Relaxed structures: SrB2PtO6

Hydrostatic pressure was applied to SrB2PtO6. The atoms and the lattice relaxed at each pressure.

SrB2PtO6 (R-3), at 2 GPa, relaxed in r2SCAN:
{"group": "R-3", "cell": {"a": 4.847, "c": 16.728}, "sites": [["B", "6c", 0, 0, 0.2305], ["O", "18f", 0.0336, 0.629, 0.9028], ["Pt", "3b", 0, 0, 0.5], ["Sr", "3a", 0, 0, 0]]}

SrB2PtO6 (R-3), at 2 GPa, relaxed in PBEsol:
{"group": "R-3", "cell": {"a": 4.841, "c": 16.609}, "sites": [["B", "6c", 0, 0, 0.2301], ["O", "18f", 0.0332, 0.4023, 0.9027], ["Pt", "3b", 0, 0, 0.5], ["Sr", "3a", 0, 0, 0]]}

SrB2PtO6 (R-3), at 4 GPa, relaxed in r2SCAN:
{"group": "R-3", "cell": {"a": 4.836, "c": 16.557}, "sites": [["B", "6c", 0, 0, 0.2309], ["O", "18f", 0.0335, 0.4044, 0.9032], ["Pt", "3b", 0, 0, 0.5], ["Sr", "3a", 0, 0, 0]]}

SrB2PtO6 (R-3), at 4 GPa, relaxed in PBEsol:
{"group": "R-3", "cell": {"a": 4.83, "c": 16.435}, "sites": [["B", "6c", 0, 0, 0.2305], ["O", "18f", 0.033, 0.631, 0.9031], ["Pt", "3b", 0, 0, 0.5], ["Sr", "3a", 0, 0, 0]]}

SrB2PtO6 (R-3), at 6 GPa, relaxed in r2SCAN:
{"group": "R-3", "cell": {"a": 4.827, "c": 16.39}, "sites": [["B", "6c", 0, 0, 0.2313], ["O", "18f", 0.0333, 0.4044, 0.9036], ["Pt", "3b", 0, 0, 0.5], ["Sr", "3a", 0, 0, 0]]}

SrB2PtO6 (R-3), at 6 GPa, relaxed in PBEsol:
{"group": "R-3", "cell": {"a": 4.821, "c": 16.267}, "sites": [["B", "6c", 0, 0, 0.2309], ["O", "18f", 0.0329, 0.4019, 0.9035], ["Pt", "3b", 0, 0, 0.5], ["Sr", "3a", 0, 0, 0]]}

SrB2PtO6 (R-3), at 8 GPa, relaxed in r2SCAN:
{"group": "R-3", "cell": {"a": 4.819, "c": 16.228}, "sites": [["B", "6c", 0, 0, 0.2317], ["O", "18f", 0.0332, 0.4044, 0.904], ["Pt", "3b", 0, 0, 0.5], ["Sr", "3a", 0, 0, 0]]}

SrB2PtO6 (R-3), at 8 GPa, relaxed in PBEsol:
{"group": "R-3", "cell": {"a": 4.814, "c": 16.097}, "sites": [["B", "6c", 0, 0, 0.2313], ["O", "18f", 0.0329, 0.4021, 0.9039], ["Pt", "3b", 0, 0, 0.5], ["Sr", "3a", 0, 0, 0]]}
